Relaxed structures: amorphous Si62Al26Li12 oxide

A learned potential made each cell by melting and quenching, and DFT then relaxed it at 0 K.

A cell of the glass, with its volume free (Al10Li4O63Si23), relaxed in r2SCAN+rVV10:
100
Lattice="11.095 0 0 0 11.095 0 0 0 11.095" pbc="T T T"
O 1.421 1.681 0.035
O 10.057 3.131 0.022
Si 2.321 9.147 0.217
O 7.634 7.996 0.442
O 10.047 0.823 0.563
O 7.923 5.336 0.618
Si 0.035 2.068 0.721
O 1.243 8.099 0.809
O 10.415 6.267 0.889
O 7.715 1.939 0.978
O 3.806 5.933 1.034
O 5.037 1.136 1.141
O 2.99 10.084 1.386
Si 9.106 5.684 1.611
Li 3.244 1.157 1.819
Al 6.288 2.127 1.898
O 5.878 7.184 2.075
Si 7.342 7.935 2.076
O 0.306 2.622 2.246
O 5.948 3.766 2.342
Si 4.346 6.677 2.36
O 8.475 6.868 2.626
O 9.38 4.426 2.654
O 3.383 7.895 2.694
O 7.391 9.395 2.677
Si 3.376 9.511 2.899
Si 10.746 3.709 3.259
O 4.8 10 3.359
O 6.129 1.237 3.486
O 0.599 5.005 3.471
O 4.359 5.582 3.545
Al 6.418 10.479 3.635
O 3.372 1.475 3.714
Si 5.512 4.441 3.72
O 2.147 9.947 3.844
Li 8.5 5.524 4.079
Li 1.837 0.6 4.349
Si 4.771 1.725 4.425
O 0.861 7.597 4.385
O 6.709 5.253 4.494
O 10.408 2.905 4.651
O 4.977 3.316 4.746
Si 0.389 6.122 4.665
Al 1.876 8.776 5.142
O 9.913 6.042 5.164
O 6.959 10.47 5.265
O 3.508 8.342 5.522
O 4.973 1.019 5.875
O 1.277 5.514 5.868
Al 6.37 6.153 5.923
O 0.226 0.737 6.011
O 5.97 7.768 5.985
Si 10.674 2.236 6.125
Si 6.098 11.072 6.462
Si 4.667 8.51 6.578
O 1.4 9.621 6.56
O 0.769 3.121 6.846
Al 9.531 6.268 6.874
O 9.33 2.088 6.99
O 7.804 5.727 6.963
Si 0.858 4.745 7.225
O 5.431 5.23 7.195
O 5.176 9.936 7.183
Li 2.52 2.182 7.29
Si 0.666 10.806 7.296
O 9.708 7.866 7.402
O 7.086 0.663 7.549
O 7.208 3.242 7.75
O 10.507 5.155 7.772
O 4.105 7.757 7.939
Si 8.048 1.875 7.981
Si 6.879 4.764 7.964
Al 3.826 4.903 7.996
O 3.94 3.182 8.076
O 2.129 5.062 8.121
O 1.578 0.75 8.187
O 10.614 10.187 8.267
Si 9.93 8.756 8.712
O 8.498 9.158 9.329
O 6.856 5.274 9.435
O 8.551 1.644 9.49
Si 4.391 7.54 9.483
O 4.024 5.907 9.596
Al 4.2 2.673 9.679
O 10.784 7.794 9.796
Al 1.975 0.582 9.883
O 5.978 7.69 9.857
O 3.728 0.909 9.989
O 5.823 2.116 9.992
Al 7.081 9.14 10.237
O 1.633 10.055 10.228
O 6.04 10.464 10.469
O 3.538 8.318 10.571
Si 5.282 0.75 10.683
O 3.321 3.743 10.742
O 1.532 5.856 10.691
Al 7.07 6.413 10.694
Si 3.037 5.299 10.872
Si 8.918 1.894 11.042
Si 0.401 7.012 11.036

A cell of the glass, with its volume free (Al9Li5O62Si23), relaxed in r2SCAN+rVV10:
99
Lattice="10.7485 0 0 0 10.7485 0 0 0 10.7485" pbc="T T T"
O 5.346 3.236 0.13
O 0.592 3.874 0.264
O 0.628 8.981 0.256
Si 4.526 4.588 0.496
O 2.326 1.807 0.615
Si 7.21 9.699 0.572
Al 5.551 1.547 0.681
O 8.77 9.391 0.838
O 8.744 4.328 0.92
O 6.941 0.476 1.074
Si 1.825 3.241 1.129
Si 6.475 6.917 1.138
O 3.266 8.481 1.111
O 3.101 4.268 1.231
O 5.216 5.868 1.229
O 6.124 8.558 1.152
O 9.641 6.891 1.258
Al 10.414 8.503 1.708
Li 3.217 0.635 1.85
O 4.691 1.629 2.245
Al 8.49 3.539 2.447
Li 8.745 0.352 2.467
O 7.354 6.652 2.464
O 1.145 7.736 2.454
O 6.89 2.959 2.577
Si 2.549 8.465 2.572
O 1.395 3.065 2.723
Si 8.922 6.317 2.699
O 9.588 2.179 2.77
O 2.224 10.096 2.801
O 10.3 9.882 2.858
Si 5.761 2.124 3.329
O 9.086 4.877 3.359
Si 0.185 2.39 3.629
Si 0.858 10.202 3.744
O 9.603 7.307 3.826
O 3.332 7.994 3.92
Li 3.016 3.281 4.023
O 6.414 0.808 4.072
O 0.75 0.982 4.201
O 4.909 3.139 4.334
O 0.03 3.275 4.969
O 1.213 9.203 4.978
Si 2.361 8.078 5.244
O 7.575 7.181 5.306
Si 9.178 7.108 5.402
O 6.018 5.17 5.461
O 1.734 6.591 5.505
Si 6.303 0.962 5.698
Si 5.659 3.646 5.747
O 2.455 2.709 5.785
O 6.846 2.535 5.862
O 4.735 0.929 6.09
O 9.635 5.784 6.226
Si 0.949 3.022 6.281
Si 6.623 6.396 6.326
O 9.624 8.363 6.322
O 5.488 7.503 6.621
O 3.16 8.602 6.565
O 7.16 10.675 6.565
Al 3.682 2.062 6.887
O 4.719 3.505 7.033
Si 1.447 5.966 6.987
O 0.465 1.714 7.094
O 0.931 4.424 7.133
Si 4.516 8.455 7.399
O 8.734 3.283 7.621
Al 8.889 5.002 7.625
O 7.341 5.825 7.644
O 2.925 5.956 7.691
O 0.655 7.089 7.823
Si 10.337 8.317 7.773
O 0.367 9.741 7.792
O 5.025 9.877 8.013
Si 0.105 0.552 8.144
Al 6.699 10.664 8.235
O 9.215 0.636 8.362
O 3.278 1.789 8.524
Si 8.46 2.091 8.646
O 6.918 1.578 8.848
Li 4.878 3.205 8.91
O 4.389 7.752 8.949
Si 3.396 6.41 9.144
O 9.395 8.051 9.06
O 9.561 5.236 9.411
O 0.841 0.763 9.544
O 4.164 5.138 9.739
O 2.822 9.68 9.702
O 6.647 9.672 9.746
Al 2.621 0.883 9.844
Al 4.691 9.607 9.809
O 9.267 2.541 9.991
O 2.208 7.011 10.058
Al 8.978 6.808 10.231
Li 10.165 10.29 10.397
Si 9.781 3.977 10.521
O 7.289 6.697 10.529
O 4.467 0.442 10.572
Si 2.115 8.533 10.637

A cell of the glass, with its volume free (Al10Li4O63Si23), relaxed in r2SCAN+rVV10:
100
Lattice="11.0422 0 0 0 11.0422 0 0 0 11.0422" pbc="T T T"
O 9.627 10.357 0.173
O 2.251 5.582 0.538
Si 7.92 4.333 0.596
Si 5.288 10.754 0.757
O 8.758 5.69 1.005
O 6.902 10.478 0.984
O 4.989 1.295 1.051
O 8.779 3.046 1.185
Si 5.033 4.76 1.32
O 1.032 10.331 1.428
O 6.56 4.318 1.471
O 0.184 6.584 1.603
O 4.248 9.906 1.6
Si 1.787 6.413 1.828
O 4.084 3.585 2.005
O 2.382 7.887 2.026
Al 2.596 9.567 1.961
O 4.758 6.038 2.223
Si 9.861 5.993 2.167
Si 4.552 2.083 2.37
Si 9.339 3.153 2.698
O 10.196 4.522 2.825
Li 0.011 0.105 2.933
O 3.189 1.592 3.114
O 10.247 1.931 3.228
O 2.244 5.569 3.175
Li 2.187 3.688 3.308
O 9.388 7.024 3.338
O 5.75 2.018 3.417
O 2.841 10.119 3.697
O 8.108 3.336 3.762
Al 3.901 5.89 3.75
Si 2.719 0.606 4.324
O 1.139 0.779 4.428
Si 6.965 2.344 4.391
O 3.875 7.392 4.678
O 7.703 1.002 4.801
Al 0.076 2.07 4.763
O 1.029 3.521 4.927
Si 9.534 6.758 4.943
Al 2.861 8.86 4.921
O 4.466 4.776 4.985
O 10.886 5.891 5.157
O 1.187 8.677 5.231
O 8.227 5.997 5.404
O 10.169 10.504 5.475
O 6.458 3.262 5.629
O 3.464 0.791 5.696
Li 8.374 4.155 5.661
Al 8.871 0.495 5.944
Si 0.715 4.786 5.906
O 9.723 8.093 5.884
Si 10.945 9.201 6.037
O 6.271 7.425 6.099
Si 4.74 7.782 6.109
O 4.112 9.273 6.116
O 9.954 2.01 6.165
Si 5.13 4.022 6.246
O 2.052 5.467 6.492
Li 7.715 8.744 6.743
O 4.2 3.01 7.048
Al 7.336 6.068 6.959
O 10.939 4.211 7.18
O 7.873 10.789 7.164
Al 3.932 1.334 7.273
O 3.967 7.01 7.311
O 8.177 4.592 7.44
O 5.69 5.051 7.466
Si 10.538 2.709 7.62
O 0.461 9.471 7.566
Si 2.635 6.259 7.755
O 5.272 0.161 7.885
O 0.852 1.917 7.937
O 6.881 2.128 8.141
O 7.811 7.33 8.122
Si 6.937 0.55 8.23
O 1.564 7.254 8.429
Al 7.977 3.409 8.639
O 5.741 8.85 8.562
O 3.034 1.018 8.728
Si 1.48 8.861 8.69
O 3.036 9.403 8.674
O 9.495 2.554 8.782
Si 4.568 9.94 8.824
O 3.257 5.261 8.898
Al 5.101 5.327 9.169
Si 1.684 1.654 9.325
Si 6.832 7.831 9.29
O 7.534 0.102 9.66
O 5.928 6.646 9.879
O 7.507 4.175 10.118
O 0.784 9.126 10.129
O 0.762 0.673 10.25
O 1.974 2.997 10.163
O 4.84 10.507 10.283
Al 2.787 4.463 10.441
O 7.726 8.628 10.391
O 4.601 4.536 10.759
Si 8.015 10.155 10.85
Si 0.246 10.387 11.019

A cell of the glass, with its volume free (Al9Li5O62Si23), relaxed in r2SCAN+rVV10:
99
Lattice="11.2268 0 0 0 11.2268 0 0 0 11.2268" pbc="T T T"
O 5.549 7.207 0.173
Al 6.818 3.036 0.36
Si 11.059 4.341 0.638
Si 6.324 0.039 0.785
Si 4.02 2.067 0.911
O 4.804 0.627 0.971
O 5.181 3.176 0.982
Al 1.897 6.705 1.237
O 8.16 6.628 1.308
O 0.756 5.397 1.459
O 7.776 3.656 1.629
O 3.533 6.204 1.568
Si 4.947 6.987 1.694
O 10.369 3.436 1.823
O 1.325 8.11 2.095
O 3.121 2.47 2.202
O 7.025 11.136 2.21
Li 4.496 4.508 2.322
O 9.934 7.973 2.54
O 4.799 8.411 2.516
Si 9.015 3.849 2.617
O 5.704 6.012 2.777
Si 8.791 6.857 2.753
O 11.153 10.33 2.762
Si 0.077 8.717 2.877
O 0.8 1.5 3.081
O 9.413 5.366 3.169
Li 0.261 5.111 3.264
Si 2.083 2.41 3.441
Al 6.497 0.026 3.818
Si 0.084 0.269 3.868
O 1.612 3.881 3.902
O 7.831 7.351 3.926
O 8.825 3.001 3.968
Si 4.528 8.932 4.051
O 5.092 10.419 4.186
Al 6.355 6.587 4.325
O 9.874 0.67 4.465
O 0.304 8.479 4.468
O 2.974 8.867 4.452
O 1.937 6.432 4.587
O 2.883 1.71 4.677
O 7.322 1.012 4.883
Si 8.759 1.734 4.961
Si 1.732 7.967 4.977
O 5.365 7.924 5.102
O 1.059 11.144 5.149
Al 2.282 4.86 5.202
O 3.932 4.439 5.401
O 6.312 5.54 5.686
Si 2.002 1.038 5.866
O 1.028 2.176 6.488
O 9.017 2.224 6.47
Si 4.971 5.064 6.451
O 1.582 8.161 6.585
O 1.44 4.791 6.753
O 4.517 9.565 6.921
O 2.983 0.485 6.998
Al 5.057 7.946 7.006
O 4.265 6.414 7.148
Si 0.939 3.446 7.494
O 5.419 4.001 7.606
Li 1.858 6.416 7.815
Si 0.97 9.021 7.828
Si 3.59 10.487 7.836
Si 9.132 3.034 7.857
O 11.114 10.196 7.94
O 10.636 3.612 7.989
O 8.06 4.238 7.957
O 2.359 9.631 8.462
Si 6.593 4.348 8.674
O 0.513 7.749 8.743
O 1.922 3.201 8.76
O 5.8 8.337 8.827
O 7.18 11.141 8.786
O 8.889 1.995 9.092
O 6.223 5.841 9.172
O 4.37 10.888 9.192
Al 5.918 10.097 9.357
Al 11.05 10.877 9.595
Si 8.185 0.706 9.743
O 0.938 0.967 9.786
O 6.647 3.429 9.955
Si 6.371 7.212 9.977
Si 1.639 2.367 10.122
O 7.944 7.502 10.11
O 9.396 10.962 10.236
Li 2.446 10.631 10.277
Si 0.545 8.088 10.377
O 0.738 9.696 10.545
O 3.062 2.017 10.845
O 1.797 7.202 10.815
Li 8.839 9.146 10.802
O 9.943 5.045 10.939
O 10.321 7.815 10.998
O 0.767 3.305 11.073
Al 9.111 6.57 11.086
O 6.37 9.982 11.065
O 7.269 1.21 11.167

A cell of the glass, with its volume free (Al10Li4O63Si23), relaxed in r2SCAN+rVV10:
100
Lattice="10.9131 0 0 0 10.9131 0 0 0 10.9131" pbc="T T T"
Si 1.287 7.219 0.019
O 5.572 2.47 0.081
O 5.352 7.1 0.168
Si 9.347 3.742 0.307
O 1.375 0.326 0.606
O 8.152 2.713 0.575
Al 2.371 4.451 0.64
O 0.549 8.472 0.621
O 1.052 5.717 0.676
O 7.666 9.172 0.74
O 6.532 4.923 0.851
Li 9.051 1.009 1.042
O 2.002 2.89 1.165
Si 5.271 5.866 1.247
Al 6.569 3.181 1.281
O 3.822 5.133 1.252
Si 1.237 1.567 1.603
O 9.136 7.075 1.629
O 9.756 4.405 1.704
O 10.48 1.808 1.927
Si 8.426 8.513 2.016
O 9.524 9.665 2.419
Si 9.397 5.73 2.539
O 5.39 6.311 2.805
O 6.201 2.792 2.927
O 7.432 8.144 3.247
O 1.441 1.392 3.261
Li 3.72 5.543 3.371
O 8.115 5.452 3.454
O 10.728 5.892 3.471
Si 10.782 1.791 3.569
Al 6.828 6.55 3.724
Si 10.105 9.926 3.919
O 0.782 9.623 4.095
O 9.913 0.606 4.255
O 10.48 3.21 4.268
O 1.874 4.42 4.334
Si 5.605 2.739 4.43
Si 0.314 4.659 4.467
O 4.417 3.824 4.607
O 9.31 8.873 4.812
O 6.346 9.825 4.892
O 5.154 1.261 4.96
O 3.406 6.32 5.248
Li 10.384 7.229 5.247
Al 7.611 8.739 5.248
O 6.765 3.153 5.531
Al 3.152 4.596 5.519
O 6.904 6.926 5.479
O 2.926 8.876 5.502
Si 1.415 9.44 5.578
O 10.746 5.315 5.849
Si 5.886 0.095 5.852
Si 3.363 7.522 6.323
O 0.449 8.394 6.349
O 1.31 10.804 6.491
O 7.167 0.677 6.636
Si 6.127 6.558 6.918
O 4.89 7.562 6.914
Si 6.841 3.752 7.006
O 5.741 4.977 7.035
O 8 8.847 6.977
O 4.855 10.386 6.975
O 8.271 4.37 7.25
O 2.778 4.493 7.191
Al 9.794 5.085 7.239
O 2.407 7.439 7.636
O 9.735 6.836 7.684
Si 8.425 7.781 8.046
Al 0.72 7.862 7.993
Si 1.388 10.897 8.104
Al 7.704 1.063 8.191
O 7.118 6.781 8.22
O 6.571 2.654 8.326
O 10.839 4.05 8.268
O 9.222 1.861 8.371
Si 4.425 10.331 8.514
O 0.867 1.446 8.583
O 2.86 10.663 8.641
Si 3.324 4.649 8.668
Si 10.58 2.493 8.844
O 0.613 9.622 8.894
O 4.181 3.319 8.975
O 4.166 6.003 9.097
O 5.067 0.73 9.211
O 4.667 8.875 9.256
O 7.487 10.761 9.409
Si 5.298 2.295 9.458
O 0.603 6.808 9.459
O 8.771 8.391 9.497
O 2.084 4.514 9.761
Al 0.268 5.047 9.818
Si 4.239 7.44 9.917
O 9.34 5.039 10.208
Li 7.583 5.998 10.321
Si 8.357 9.764 10.284
O 10.622 2.962 10.452
O 2.829 7.605 10.697
O 9.679 10.59 10.731
Al 0.406 10.014 10.767

A cell of the glass, with its volume free (Al10Li4O63Si23), relaxed in r2SCAN+rVV10:
100
Lattice="10.9857 0 0 0 10.9857 0 0 0 10.9857" pbc="T T T"
O 7.303 2.291 0.148
O 10.191 5.582 0.097
Si 6.597 3.768 0.24
Al 0.978 8.452 0.202
Si 6.66 0.826 0.334
O 6.005 6.973 0.281
Li 4.01 10.278 0.298
O 5.077 0.927 0.525
Al 1.468 10.946 0.567
O 3.079 6.269 0.703
O 5.17 3.634 0.962
O 7.73 4.613 1.023
O 2.624 3.165 1.093
O 2.199 9.43 1.057
O 10.069 3.129 1.202
Al 4.127 2.21 1.311
O 0.651 1.126 1.465
O 0.296 7.496 1.499
O 7.393 0.178 1.628
Al 0.881 2.87 1.568
Al 2.734 4.856 1.633
Si 10.717 5.994 1.588
Li 9.699 1.307 1.88
O 0.936 4.899 1.893
Si 6.145 7.307 1.871
O 7.125 8.585 1.944
Li 2.764 7.934 2.094
Si 8.002 5.079 2.556
O 9.466 5.789 2.626
O 4.703 7.711 2.59
Si 6.98 10.009 2.707
O 3.698 1.341 2.8
O 6.756 6.11 2.756
O 5.396 10.093 3.158
O 3.231 4.71 3.286
O 1.258 2.751 3.498
O 7.908 3.802 3.551
O 10.067 1.049 3.813
O 5.868 2.113 3.773
Si 4.603 8.824 3.829
O 2.961 9.068 3.93
O 7.949 10.121 3.926
Si 4.397 1.578 4.223
Si 2.468 3.742 4.29
Si 0.491 1.531 4.393
O 1.454 0.233 4.519
Si 7.092 2.837 4.567
Al 8.855 0.23 4.865
O 3.47 2.691 5.004
Si 1.875 9.723 4.996
O 5.243 8.357 5.193
O 7.929 1.662 5.283
O 7.754 6.132 5.348
O 1.619 4.533 5.411
O 0.644 8.735 5.351
O 4.614 0.47 5.458
O 0.25 2.339 5.807
O 6.366 3.635 5.77
O 10.038 4.79 5.903
O 9.566 10.156 6.037
Si 0.368 3.914 6.239
Al 6.508 5.273 6.244
Si 9 5.947 6.327
O 2.658 9.934 6.386
Si 10.399 8.862 6.46
O 9.71 7.369 6.607
Li 6.555 1.585 6.709
Si 4.029 10.664 6.764
O 5.254 6.194 6.856
Al 5.437 7.878 6.882
O 4.892 9.477 7.462
O 7.023 10.879 7.535
O 8.012 5.133 7.558
O 0.601 4.058 7.815
O 3.878 0.661 8.043
O 10.908 9.17 7.979
O 7.604 2.45 8.101
O 1.24 0.419 8.408
Al 8.059 0.816 8.582
O 6.477 8.027 8.581
Si 7.844 3.919 8.702
O 2.613 2.662 8.81
Al 6.179 9.913 8.753
O 9.684 0.445 8.916
Si 10.966 10.497 8.894
Si 2.604 1.072 8.967
Si 1.581 3.849 9.07
O 2.464 5.129 9.363
O 4.189 7.014 9.387
O 9.196 3.776 9.543
O 6.609 4.342 9.683
O 1.635 7.557 9.893
Si 5.505 7.757 9.925
O 7.11 0.056 9.956
Si 2.821 6.512 10.083
O 5.211 9.328 10.223
O 0.635 3.468 10.338
O 2.72 0.627 10.513
O 0.295 9.988 10.46
Si 10.12 3.981 10.815
